Relaxed point defects in Tm2Si9B36C (Cm)

Each is one defect in a periodic cell, named by the atoms that it adds and removes. Nearby atoms may have rearranged, and its site needn't be the most stable one. Unless it was free, the lattice is the bulk crystal's, which may come from another functional.

Tm in place of one Si atom (B72C2Si17Tm5, charge -1), loosely relaxed in r2SCAN:
96
Lattice="4.1016 5.0428 7.6877 -4.1016 5.0428 -7.6877 -8.3459 5.0428 7.6796" pbc="T T T"
B -4.674 5.959 -3.973
B -6.394 6.536 -3.876
Tm -2.06 5.521 -3.326
B -3.766 7.137 -2.937
B -6.553 7.957 -2.851
B -5.373 6.652 -2.472
B -4.92 8.327 -2.275
Si -8.321 8.162 -1.859
Si -2.105 3.041 -1.794
Si -5.72 5.062 -1.211
B -4.23 9.184 -0.957
B -2.564 8.641 -0.652
Si -2.056 5.005 -0.511
Tm -0.509 7.443 -0.393
Tm -6.194 7.587 0.004
Tm -0.08 2.53 0.067
B -4.822 10.112 0.436
Si -4.136 5.082 0.567
B -3.737 8.647 0.644
Si -10.397 10.098 0.586
B -2.042 9.211 0.99
Si -0.485 5.045 1.249
Si -6.743 10.107 1.211
B -3.488 10.112 1.593
Si -10.374 8.135 1.844
Si -4.106 3.124 1.877
Si -4.119 7.025 1.911
B -1.322 1.828 2.338
B -7.538 6.865 2.336
B -1.287 8.309 2.329
B -0.814 6.596 2.521
B -7.062 8.583 2.531
B -7.016 11.638 2.502
B -0.803 3.535 2.558
B 0.356 2.228 2.938
B -5.885 7.29 2.921
B 0.364 7.883 2.916
B -2.447 3.056 3.044
B -2.446 7.082 3.042
B -8.704 8.094 3.025
Si -3.526 10.096 3.531
B -6.781 5.946 3.715
B -0.536 9.223 3.709
B -8.508 6.534 3.811
B -2.277 8.639 3.821
B 0.199 3.74 4.028
B -1.571 5.914 4.038
B 0.204 6.37 3.988
B -6.05 8.801 4.001
B -7.806 9.252 4.028
B -7.753 10.972 4.012
B -5.999 11.413 3.966
B -1.569 4.218 4.05
C 1.081 5.061 4.371
C -5.143 10.098 4.367
B -5.876 7.148 4.697
B 0.361 8.026 4.689
B -5.842 13.069 4.669
B -2.447 7.219 4.835
B -8.68 7.947 4.835
B -8.625 12.252 4.815
B -7.496 6.632 5.233
B -1.263 8.527 5.229
B -0.831 6.83 5.409
B -7.05 8.335 5.414
B -7.007 11.876 5.374
Si -4.219 7.001 5.83
B 1.242 5.014 5.978
B -4.978 10.098 5.976
Si -7.845 5.031 6.502
B -0.147 5.96 6.726
B -6.348 9.191 6.716
B -6.346 11.019 6.716
B 1.576 6.451 7.013
B -4.629 8.65 7.007
B -4.636 11.553 7.011
B 2.64 5.044 7.236
Si -4.237 5.067 7.166
B -3.578 10.098 7.208
Tm -2.098 7.597 7.711
B -6.913 10.107 8.121
B 0.367 6.523 8.327
B -5.846 8.661 8.325
B -5.851 11.573 8.324
B 2.049 5.985 8.679
B -4.151 9.196 8.65
B -4.153 11.018 8.662
B -5.59 10.115 9.272
Si -6.222 7.027 9.544
B -3.409 8.31 10.014
B -1.75 7.886 10.586
B -4.542 7.09 10.726
Si -5.643 10.097 11.218
B -2.662 9.236 11.389
B -4.395 8.639 11.503
B -3.365 8.519 12.895

Tm in place of one Si atom (B72C2Si17Tm5, charge -3), loosely relaxed in r2SCAN:
96
Lattice="4.1016 5.0428 7.6877 -4.1016 5.0428 -7.6877 -8.3459 5.0428 7.6796" pbc="T T T"
Tm -3.572 5.036 -6.11
B -4.666 5.962 -3.965
B -6.383 6.525 -3.883
B -3.747 7.157 -3.001
B -6.565 7.94 -2.845
B -5.363 6.627 -2.472
B -4.93 8.326 -2.285
Si -2.105 3.09 -1.881
Si -2.099 6.98 -1.878
Si -8.351 8.216 -1.815
Si -5.707 5.041 -1.213
B -4.219 9.166 -0.972
B -2.517 8.633 -0.703
Si -2.109 5.031 -0.563
Tm -6.261 7.63 -0.033
B -4.824 10.083 0.42
Si -4.17 5.055 0.562
B -3.73 8.624 0.633
B -2.02 9.157 0.94
Si -0.506 5.043 1.181
Si -6.841 10.082 1.15
B -3.473 10.086 1.563
Si -10.304 8.066 1.813
Si -4.127 3.099 1.869
Si -4.12 7 1.876
B -1.323 1.846 2.333
B -7.524 6.837 2.315
B -1.306 8.24 2.329
B -0.839 3.546 2.528
B -0.835 6.537 2.525
B -7.051 8.559 2.502
B -7.047 11.608 2.496
B 0.374 2.303 2.921
B -5.871 7.27 2.891
B 0.379 7.786 2.912
B -2.473 3.043 3.041
B -2.47 7.042 3.041
B -8.683 8.043 3.012
Si -3.515 10.084 3.501
B -6.761 5.918 3.698
B -0.56 9.17 3.719
B -8.481 6.495 3.795
B -2.291 8.604 3.815
B 0.165 3.759 3.999
B -1.593 4.198 4.042
B -1.596 5.886 4.042
B 0.178 6.332 3.99
B -6.039 8.779 3.962
B -7.799 9.232 3.992
B -7.8 10.932 3.994
B -6.032 11.395 3.954
C -5.139 10.09 4.325
C 1.08 5.046 4.359
B -5.844 7.127 4.665
B 0.355 7.977 4.682
B -5.854 13.044 4.664
B -2.465 7.186 4.843
B -8.662 7.918 4.799
B -8.668 12.243 4.799
B -7.469 6.599 5.204
B -1.268 8.499 5.222
B -0.836 6.804 5.404
B -7.027 8.316 5.361
B -7.044 11.852 5.358
Si -4.238 6.912 5.873
B -4.965 10.088 5.934
B 1.258 5.044 5.972
Si -7.755 5.04 6.574
B -0.124 5.958 6.724
B -6.319 9.179 6.67
B -6.325 10.99 6.68
B 1.581 6.49 6.99
B -4.613 8.638 6.968
B -4.617 11.535 6.972
B 2.669 5.043 7.179
B -3.568 10.09 7.174
Si -4.59 5.041 7.354
Tm -8.272 7.606 7.558
Tm -8.274 12.578 7.571
Tm -2.172 7.492 7.667
B -6.903 10.084 8.083
B 0.367 6.504 8.328
B -5.829 8.657 8.289
B -5.832 11.528 8.292
B 2.08 5.973 8.638
B -4.14 9.181 8.624
B -4.145 11.001 8.633
B -5.578 10.09 9.243
Si -6.202 7.093 9.5
B -3.414 8.287 10.003
B -1.768 7.862 10.578
B -4.582 7.07 10.695
Si -5.64 10.079 11.188
B -2.663 9.206 11.383
B -4.393 8.622 11.482
B -3.376 8.524 12.894

Tm in place of one Si atom (B72C2Si17Tm5, charge +2, atomic moments summing to 0.6 μB), loosely relaxed in r2SCAN:
96
Lattice="4.1016 5.0428 7.6877 -4.1016 5.0428 -7.6877 -8.3459 5.0428 7.6796" pbc="T T T"
Tm -3.703 5.042 -6.006
B -4.691 5.962 -3.93
B -6.406 6.529 -3.857
B -3.751 7.141 -2.983
B -6.561 7.957 -2.844
B -5.377 6.638 -2.449
B -4.92 8.328 -2.278
Si -2.108 3.106 -1.882
Si -2.104 6.971 -1.884
Si -8.361 8.17 -1.845
Si -5.712 5.042 -1.221
B -4.211 9.169 -0.974
B -2.5 8.627 -0.689
Si -2.121 5.051 -0.536
Tm -6.219 7.548 0.04
B -4.788 10.085 0.429
Si -4.166 5.035 0.561
B -3.725 8.617 0.635
B -2.037 9.173 0.957
Si -0.522 5.041 1.22
Si -6.75 10.091 1.22
B -3.472 10.087 1.583
Si -10.303 7.979 1.82
Si -4.117 3.102 1.882
Si -4.114 6.989 1.888
B -7.53 6.843 2.307
B -1.331 1.833 2.352
B -1.323 8.249 2.359
B -0.831 3.527 2.525
B -0.83 6.555 2.521
B -7.039 8.557 2.504
B -7.032 11.622 2.5
B 0.355 2.251 2.923
B -5.874 7.265 2.885
B 0.356 7.827 2.929
B -2.472 3.046 3.04
B -2.472 7.033 3.046
B -8.67 8.089 3.004
Si -3.525 10.083 3.519
B -6.77 5.921 3.68
B -8.511 6.515 3.784
B -2.313 8.599 3.837
B -0.588 9.166 3.756
B -6.02 11.399 3.947
B 0.189 3.748 3.996
B -1.573 4.197 4.029
B -1.576 5.882 4.034
B 0.196 6.334 3.988
B -6.035 8.784 3.958
B -7.796 9.244 3.994
B -7.797 10.933 3.992
C -5.148 10.093 4.324
C 1.085 5.043 4.356
B -5.858 13.055 4.65
B -5.859 7.126 4.652
B 0.35 7.985 4.701
B -2.464 7.171 4.845
B -8.671 7.939 4.796
B -8.672 12.235 4.787
B -7.473 6.621 5.193
B -1.276 8.486 5.245
B -7.04 11.854 5.345
B -0.828 6.796 5.409
B -7.031 8.326 5.352
Si -4.251 6.972 5.837
B -4.963 10.088 5.923
B 1.252 5.037 5.957
Si -7.824 5.033 6.46
B -0.112 5.951 6.721
B -6.325 9.182 6.659
B -6.328 10.985 6.666
B 1.602 6.495 6.999
B -4.617 8.646 6.968
B -4.621 11.533 6.972
B 2.653 5.043 7.193
Si -4.321 5.06 7.249
B -3.571 10.092 7.178
Tm -8.309 7.713 7.5
Tm -8.312 12.451 7.498
Tm -2.131 7.578 7.728
B -6.918 10.08 8.075
B 0.377 6.514 8.323
B -5.839 8.657 8.268
B -5.845 11.507 8.268
B -4.148 9.182 8.622
B -4.15 10.998 8.631
B 2.067 5.96 8.652
B -5.593 10.084 9.243
Si -6.175 7.096 9.473
B -3.419 8.291 9.997
B -1.766 7.873 10.572
B -4.568 7.053 10.689
Si -5.646 10.083 11.188
B -2.667 9.216 11.366
B -4.404 8.62 11.469
B -3.38 8.506 12.872

Tm in place of one Si atom (B72C2Si17Tm5, charge +4, atomic moments summing to 0.5 μB), loosely relaxed in r2SCAN:
96
Lattice="4.1016 5.0428 7.6877 -4.1016 5.0428 -7.6877 -8.3459 5.0428 7.6796" pbc="T T T"
B -4.667 5.927 -4.024
B -6.389 6.509 -3.925
Tm -2.061 5.063 -3.832
B -3.753 7.128 -3.054
B -6.551 7.936 -2.909
B -5.373 6.625 -2.515
B -4.923 8.319 -2.332
Si -2.129 3.039 -1.86
Si -8.351 8.146 -1.905
Si -2.118 7.031 -1.847
Si -5.719 5.038 -1.283
B -4.242 9.17 -1.02
B -2.538 8.659 -0.711
Si -2.14 5.03 -0.552
Tm -0.052 2.543 -0.029
Tm -6.192 7.539 -0.01
Tm -0.029 7.591 -0.049
B -4.808 10.082 0.39
Si -4.209 5.04 0.544
B -3.747 8.62 0.597
B -2.048 9.175 0.927
Si -0.497 5.047 1.177
Si -6.745 10.088 1.19
B -3.485 10.086 1.541
Si -10.304 7.99 1.83
Si -4.116 3.091 1.851
Si -4.112 7.002 1.867
B -1.319 1.794 2.277
B -7.531 6.838 2.283
B -1.312 8.282 2.283
B -0.822 3.509 2.47
B -0.824 6.57 2.468
B -7.038 8.558 2.479
B -7.025 11.619 2.473
B 0.36 2.193 2.841
B 0.359 7.87 2.85
B -5.881 7.269 2.864
B -2.453 3.027 2.983
B -2.455 7.048 2.991
B -8.658 8.088 2.989
Si -3.532 10.081 3.476
B -6.778 5.92 3.66
B -0.562 9.194 3.662
B -8.529 6.51 3.777
B -2.296 8.616 3.77
B 0.193 3.742 3.938
B 0.199 6.335 3.934
B -6.034 8.79 3.943
B -6.016 11.395 3.931
B -1.568 4.192 3.972
B -1.574 5.883 3.979
B -7.795 9.234 3.988
B -7.792 10.946 3.982
C 1.073 5.04 4.314
C -5.149 10.093 4.306
B -5.872 7.133 4.634
B 0.347 7.994 4.632
B -5.871 13.048 4.632
B -2.458 7.188 4.782
B -8.684 7.936 4.793
B -8.681 12.238 4.779
B -7.471 6.633 5.189
B -1.273 8.495 5.18
B -7.054 11.854 5.35
B -0.834 6.801 5.356
B -7.044 8.326 5.359
Si -4.238 7.002 5.781
B 1.224 5.036 5.915
B -4.968 10.092 5.903
Si -7.914 5.028 6.365
B -6.344 9.181 6.645
B -0.141 5.948 6.675
B -6.349 10.99 6.651
B -4.615 8.652 6.939
B -4.62 11.532 6.944
B 1.564 6.459 6.976
Si -4.2 5.067 7.112
B -3.571 10.094 7.145
B 2.631 5.037 7.16
Tm -2.097 7.586 7.676
B -6.924 10.082 8.056
B -5.832 8.642 8.228
B -5.837 11.527 8.227
B 0.356 6.507 8.285
B 2.057 5.952 8.621
B -4.143 9.183 8.596
B -4.145 10.999 8.606
B -5.607 10.088 9.225
Si -6.171 7.087 9.484
B -3.416 8.292 9.967
B -1.769 7.869 10.55
B -4.551 7.055 10.671
Si -5.657 10.079 11.167
B -2.676 9.215 11.343
B -4.415 8.621 11.45
B -3.381 8.499 12.859

Tm in place of one Si atom (B72C2Si17Tm5, charge -2, atomic moments summing to 0.8 μB), loosely relaxed in r2SCAN:
96
Lattice="4.1016 5.0428 7.6877 -4.1016 5.0428 -7.6877 -8.3459 5.0428 7.6796" pbc="T T T"
Tm -3.624 5.031 -6.097
B -4.669 5.962 -3.954
B -6.385 6.524 -3.876
B -3.744 7.155 -2.996
B -6.563 7.939 -2.849
B -5.365 6.63 -2.465
B -4.928 8.328 -2.284
Si -2.1 3.093 -1.877
Si -2.097 6.98 -1.873
Si -8.346 8.214 -1.823
Si -5.707 5.041 -1.21
B -4.219 9.172 -0.975
B -2.51 8.634 -0.699
Si -2.112 5.041 -0.555
Tm -6.271 7.628 -0.028
B -4.813 10.084 0.428
Si -4.16 5.055 0.564
B -3.733 8.625 0.631
B -2.031 9.168 0.945
Si -0.514 5.04 1.19
Si -6.841 10.083 1.16
B -3.473 10.088 1.569
Si -10.303 8.078 1.802
Si -4.128 3.098 1.869
Si -4.122 7.001 1.875
B -1.322 1.842 2.34
B -7.525 6.839 2.312
B -1.311 8.244 2.341
B -0.835 3.541 2.528
B -0.831 6.545 2.523
B -7.049 8.56 2.502
B -7.046 11.61 2.498
B 0.372 2.296 2.925
B -5.872 7.269 2.889
B 0.375 7.795 2.92
B -2.472 3.041 3.038
B -2.47 7.042 3.041
B -8.683 8.053 3.006
Si -3.517 10.084 3.508
B -6.763 5.919 3.693
B -0.564 9.17 3.731
B -8.487 6.5 3.788
B -2.294 8.605 3.822
B 0.169 3.757 3.999
B -1.589 4.198 4.038
B -1.592 5.886 4.039
B 0.182 6.334 3.989
B -6.037 8.779 3.96
B -7.799 9.234 3.993
B -7.8 10.933 3.996
B -6.029 11.395 3.952
C -5.141 10.09 4.325
C 1.081 5.046 4.357
B -5.846 7.126 4.662
B 0.357 7.978 4.689
B -5.85 13.047 4.661
B -2.465 7.187 4.842
B -8.664 7.921 4.797
B -8.667 12.244 4.799
B -7.473 6.602 5.198
B -1.268 8.497 5.229
B -0.836 6.802 5.404
B -7.028 8.318 5.357
B -7.039 11.854 5.354
Si -4.24 6.912 5.865
B -4.963 10.086 5.932
B 1.251 5.041 5.965
Si -7.744 5.042 6.561
B -0.122 5.952 6.721
B -6.319 9.179 6.668
B -6.322 10.989 6.678
B 1.589 6.49 6.993
B -4.615 8.635 6.969
B -4.615 11.535 6.971
B 2.658 5.046 7.167
B -3.568 10.088 7.178
Si -4.562 5.04 7.339
Tm -8.249 7.619 7.541
Tm -8.242 12.554 7.557
Tm -2.18 7.493 7.668
B -6.907 10.084 8.083
B 0.367 6.507 8.322
B -5.835 8.652 8.291
B -5.833 11.526 8.292
B 2.069 5.966 8.641
B -4.145 9.178 8.625
B -4.146 10.999 8.633
B -5.582 10.088 9.245
Si -6.198 7.066 9.493
B -3.418 8.286 10.004
B -1.769 7.863 10.577
B -4.582 7.069 10.696
Si -5.64 10.08 11.188
B -2.662 9.209 11.38
B -4.394 8.622 11.482
B -3.376 8.523 12.892

Tm in place of one B atom (B71C2Si18Tm5, charge +2), loosely relaxed in r2SCAN:
96
Lattice="4.1016 5.0428 7.6877 -4.1016 5.0428 -7.6877 -8.3459 5.0428 7.6796" pbc="T T T"
Tm -2.789 5.235 -3.954
B -6.223 6.377 -3.859
B -3.75 7.229 -3.014
B -6.496 7.857 -2.856
B -5.267 6.629 -2.404
B -4.914 8.344 -2.288
Si -2.15 3.083 -1.868
Si -8.314 8.129 -1.915
Si -2.097 7.06 -1.847
Si -5.721 5.046 -1.239
B -4.256 9.202 -0.983
B -2.561 8.669 -0.697
Si -2.163 5.054 -0.567
Tm -0.034 2.501 0.031
Tm -6.248 7.578 -0.017
B -4.823 10.098 0.433
Si -4.2 5.007 0.598
B -3.767 8.63 0.623
Si -10.42 10.128 0.557
B -2.076 9.171 0.944
Si -0.542 5.05 1.176
Si -6.761 10.11 1.219
B -3.487 10.096 1.575
Si -4.094 3.053 1.914
Si -4.18 6.994 1.87
Si -10.373 8.123 1.852
B -1.22 1.771 2.293
B -7.569 6.881 2.318
B -1.407 8.227 2.301
B -0.822 3.529 2.501
B -0.895 6.534 2.496
B -7.084 8.597 2.519
B -7.062 11.644 2.51
B 0.379 2.31 2.862
B -5.918 7.303 2.898
B 0.27 7.832 2.886
B -2.39 2.922 3.022
B -2.539 6.976 3.016
B -8.715 8.107 3.028
Si -3.531 10.079 3.516
B -6.807 5.958 3.692
B -0.78 9.037 3.694
B -8.533 6.546 3.792
B -2.424 8.525 3.802
B 0.191 3.774 3.967
B -1.576 4.149 4.008
B -1.652 5.845 4.02
B 0.129 6.322 3.968
B -6.067 8.818 3.975
B -7.838 9.271 4.022
B -7.823 10.968 4.021
B -6.046 11.424 3.961
C -5.164 10.13 4.339
C 1.057 5.081 4.352
B -5.905 7.161 4.675
B 0.26 7.976 4.672
B -5.868 13.079 4.655
B -2.536 7.122 4.821
B -8.712 7.961 4.815
B -8.675 12.283 4.822
B -7.52 6.657 5.198
B -1.384 8.454 5.224
B -0.901 6.775 5.395
B -7.079 8.354 5.39
B -7.059 11.888 5.379
Si -4.281 6.976 5.834
B -4.991 10.114 5.941
B 1.212 5.067 5.954
Si -7.87 5.068 6.435
B -0.159 5.961 6.721
B -6.366 9.205 6.681
B -6.361 11.023 6.694
B 1.549 6.491 7
B -4.641 8.667 6.976
B -4.647 11.56 6.984
Si -4.242 5.031 7.146
B 2.618 5.049 7.186
B -3.591 10.122 7.185
Tm -8.355 12.62 7.643
Tm -2.137 7.607 7.731
B -6.941 10.114 8.091
B 0.353 6.512 8.322
B -5.85 8.685 8.276
B -5.87 11.562 8.294
B -4.168 9.216 8.633
B -4.177 11.035 8.645
B 2.065 5.959 8.65
B -5.616 10.12 9.252
Si -6.197 7.121 9.511
B -3.433 8.323 10.007
B -1.782 7.891 10.579
B -4.584 7.091 10.72
Si -5.67 10.115 11.197
B -2.68 9.25 11.371
B -4.419 8.658 11.492
B -3.379 8.54 12.891

Tm in place of one B atom (B71C2Si18Tm5, charge +4), loosely relaxed in r2SCAN:
96
Lattice="4.1016 5.0428 7.6877 -4.1016 5.0428 -7.6877 -8.3459 5.0428 7.6796" pbc="T T T"
B -4.609 5.924 -4.081
Tm -2.095 5.072 -3.846
B -3.831 7.098 -3.045
B -6.645 8.013 -2.806
B -5.558 6.638 -2.655
B -5.014 8.34 -2.301
Si -8.412 8.19 -1.86
Si -2.153 3.056 -1.826
Si -2.195 7.032 -1.811
Si -5.819 5.079 -1.329
B -4.278 9.171 -0.97
B -2.574 8.666 -0.667
Si -2.167 5.042 -0.536
Tm -0.013 2.537 0.001
Tm -6.331 7.618 -0.031
Tm -0.046 7.584 0.005
B -4.848 10.111 0.431
Si -4.234 5.064 0.551
Si -10.439 10.127 0.557
B -3.785 8.641 0.653
B -2.071 9.189 0.956
Si -0.586 5.034 1.231
Si -6.786 10.12 1.211
B -3.492 10.143 1.561
Si -10.369 8.105 1.818
Si -4.157 3.045 1.922
Si -4.171 7.007 1.878
B -1.247 1.747 2.287
B -7.58 6.867 2.314
B -1.337 8.295 2.316
B -0.914 3.462 2.518
B -0.879 6.579 2.504
B -7.084 8.586 2.503
B -7.087 11.643 2.506
B 0.355 2.261 2.893
B -5.92 7.289 2.893
B 0.321 7.855 2.887
B -2.512 7.086 3.027
B -8.71 8.091 3.017
B -2.529 2.976 3.147
Si -3.66 9.95 3.462
B -6.827 5.946 3.694
B -0.57 9.205 3.674
B -8.552 6.536 3.794
B -2.279 8.655 3.821
B 0.126 3.737 3.986
B -1.634 5.905 4.015
B 0.143 6.336 3.968
B -6.073 8.798 3.963
B -7.829 9.258 4.009
B -7.848 10.97 4.016
B -6.085 11.439 3.967
B -1.618 4.207 4.06
C 1.021 5.042 4.348
C -5.171 10.168 4.366
B -5.907 7.152 4.671
B 0.318 7.996 4.665
B -5.931 13.079 4.675
B -2.491 7.222 4.824
B -8.714 7.959 4.814
B -8.748 12.266 4.813
B -7.525 6.65 5.199
B -1.287 8.511 5.22
B -0.874 6.814 5.39
B -7.076 8.351 5.385
B -7.114 11.878 5.391
Si -4.268 7.001 5.814
B 1.187 5.04 5.951
B -5.02 10.116 5.969
Si -7.901 5.063 6.44
B -0.173 5.958 6.708
B -6.392 9.201 6.691
B -6.406 11.014 6.704
B 1.537 6.473 7.004
B -4.67 8.662 6.98
B -4.686 11.566 6.994
B 2.602 5.049 7.192
Si -4.28 5.078 7.162
B -3.629 10.113 7.183
Tm -2.183 7.61 7.687
B -6.976 10.094 8.112
B 0.326 6.531 8.307
B -5.877 8.675 8.288
B -5.893 11.546 8.297
B -4.195 9.206 8.634
B -4.199 11.027 8.646
B 2.05 5.965 8.657
B -5.636 10.112 9.259
Si -6.244 7.095 9.511
B -3.468 8.318 10.006
B -1.829 7.891 10.588
B -4.614 7.087 10.708
Si -5.704 10.107 11.202
B -2.727 9.242 11.379
B -4.465 8.647 11.489
B -3.442 8.529 12.898

Tm in place of one B atom (B71C2Si18Tm5, charge -2), loosely relaxed in r2SCAN:
96
Lattice="4.1016 5.0428 7.6877 -4.1016 5.0428 -7.6877 -8.3459 5.0428 7.6796" pbc="T T T"
Tm -3.913 5.118 -5.943
B -4.71 5.973 -3.907
B -6.399 6.536 -3.871
B -3.754 7.16 -3.076
B -6.553 7.942 -2.86
B -5.359 6.651 -2.463
B -4.924 8.345 -2.288
Si -2.113 3.12 -1.859
Si -2.16 7 -1.916
Si -8.315 8.099 -1.922
Si -5.729 5.064 -1.231
B -4.22 9.183 -0.977
B -2.521 8.644 -0.7
Si -2.107 5.095 -0.543
Tm -0.069 7.459 -0.107
Tm -6.186 7.585 -0.08
Tm -0.03 2.665 0.059
Si -10.028 10.096 0.419
B -4.81 10.092 0.427
Si -4.179 5.051 0.565
B -3.743 8.63 0.635
B -2.072 9.159 0.96
Si -6.706 10.096 1.211
Si -0.531 5.045 1.251
B -3.506 10.087 1.582
Si -10.294 8.143 1.816
Si -4.125 3.113 1.909
Si -4.13 7.003 1.887
B -7.534 6.845 2.322
B -1.343 1.87 2.359
B -1.352 8.246 2.351
B -0.802 3.51 2.549
B -0.828 6.57 2.533
B -7.059 8.562 2.512
B -7.069 11.627 2.504
B -5.882 7.274 2.901
B 0.332 7.892 2.93
B -2.459 3.063 3.036
B -2.477 7.044 3.043
B -8.684 8.053 3.025
Si -3.537 10.099 3.521
B -6.777 5.927 3.705
B -8.494 6.505 3.803
B -2.333 8.605 3.833
B -0.622 9.198 3.79
B 0.176 3.766 4.008
B -1.572 4.209 4.032
B -1.587 5.892 4.036
B 0.196 6.376 3.996
B -6.06 8.786 3.978
B -7.816 9.237 4.01
B -7.824 10.938 4.006
B -6.057 11.396 3.961
C -5.165 10.097 4.339
C 1.077 5.095 4.387
B -5.87 7.135 4.675
B 0.331 8.011 4.715
B -5.88 13.05 4.662
B -2.464 7.187 4.832
B -8.683 7.926 4.814
B -8.689 12.248 4.816
B -7.486 6.614 5.218
B -1.301 8.498 5.247
B -0.847 6.815 5.415
B -7.052 8.323 5.386
B -7.066 11.853 5.37
Si -4.212 7.005 5.805
B -4.984 10.093 5.946
B 1.265 5.075 5.984
Si -7.787 5.049 6.546
B -0.131 5.975 6.734
B -6.342 9.182 6.689
B -6.347 10.998 6.695
Si -3.989 5.015 7.01
B 1.569 6.518 7.019
B -4.622 8.653 6.985
B -4.632 11.539 6.989
B -3.581 10.1 7.192
B 2.656 5.075 7.253
Tm -2.098 7.62 7.733
B -6.924 10.094 8.1
B 0.344 6.522 8.342
B -5.836 8.638 8.292
B -5.854 11.549 8.298
B -4.162 9.192 8.637
B -4.16 11.01 8.649
B 2.015 6.004 8.676
B -5.603 10.096 9.256
Si -6.212 7.011 9.477
B -3.437 8.299 10.017
B -1.79 7.879 10.583
B -4.607 7.073 10.705
Si -5.662 10.089 11.204
B -2.684 9.218 11.387
B -4.417 8.63 11.498
B -3.39 8.516 12.909

Tm in place of one B atom (B71C2Si18Tm5, charge +3, atomic moments summing to 0.6 μB), loosely relaxed in r2SCAN:
96
Lattice="4.1016 5.0428 7.6877 -4.1016 5.0428 -7.6877 -8.3459 5.0428 7.6796" pbc="T T T"
B -4.641 5.927 -4.045
Tm -2.129 5.085 -3.842
B -3.824 7.101 -3.029
B -6.633 7.928 -2.845
B -5.475 6.608 -2.56
B -5.014 8.315 -2.3
Si -8.388 8.172 -1.891
Si -2.151 3.062 -1.828
Si -2.185 7.039 -1.812
Si -5.774 5.064 -1.279
B -4.286 9.175 -0.979
B -2.578 8.669 -0.67
Si -2.176 5.043 -0.522
Tm -6.299 7.595 -0.089
Tm -0.053 2.527 0.045
Tm -0.049 7.58 0.004
B -4.852 10.109 0.426
Si -4.229 5.056 0.578
Si -10.435 10.118 0.559
B -3.791 8.644 0.65
B -2.077 9.193 0.956
Si -0.573 5.043 1.229
Si -6.788 10.115 1.204
B -3.499 10.146 1.559
Si -10.372 8.107 1.821
Si -4.148 3.068 1.906
Si -4.176 7.012 1.88
B -1.281 1.77 2.285
B -7.578 6.872 2.311
B -1.343 8.3 2.321
B -0.914 3.476 2.514
B -0.886 6.581 2.507
B -7.083 8.59 2.502
B -7.088 11.643 2.502
B 0.332 2.23 2.886
B -5.921 7.294 2.895
B 0.314 7.857 2.891
B -2.518 7.089 3.03
B -8.71 8.095 3.016
B -2.512 2.952 3.081
Si -3.626 10.007 3.473
B -6.829 5.951 3.694
B -0.581 9.211 3.683
B -8.553 6.541 3.794
B -2.287 8.66 3.828
B 0.119 3.728 3.982
B -1.645 4.178 4.035
B -1.646 5.89 4.018
B 0.134 6.334 3.967
B -6.07 8.803 3.962
B -7.829 9.261 4.01
B -7.846 10.972 4.015
B -6.082 11.441 3.962
C 1.015 5.042 4.345
C -5.164 10.17 4.361
B -5.91 7.158 4.673
B 0.312 7.995 4.667
B -5.926 13.081 4.668
B -2.497 7.218 4.824
B -8.715 7.964 4.814
B -8.74 12.268 4.818
B -7.528 6.656 5.202
B -1.294 8.505 5.226
B -0.88 6.809 5.386
B -7.077 8.357 5.387
B -7.106 11.882 5.387
Si -4.269 7.004 5.818
B 1.182 5.04 5.947
B -5.014 10.118 5.968
Si -7.9 5.067 6.44
B -0.176 5.958 6.704
B -6.391 9.204 6.69
B -6.396 11.019 6.701
B 1.532 6.475 6.999
B -4.669 8.665 6.983
B -4.678 11.567 6.991
Si -4.275 5.067 7.147
B 2.596 5.052 7.188
B -3.621 10.115 7.186
Tm -2.161 7.616 7.699
B -6.972 10.107 8.107
B 0.319 6.534 8.3
B -5.881 8.679 8.29
B -5.887 11.552 8.294
B -4.197 9.209 8.635
B -4.195 11.03 8.647
B 2.043 5.971 8.655
B -5.637 10.117 9.258
Si -6.251 7.092 9.513
B -3.471 8.319 10.007
B -1.826 7.894 10.581
B -4.616 7.089 10.709
Si -5.708 10.11 11.203
B -2.727 9.245 11.377
B -4.465 8.65 11.491
B -3.436 8.533 12.897
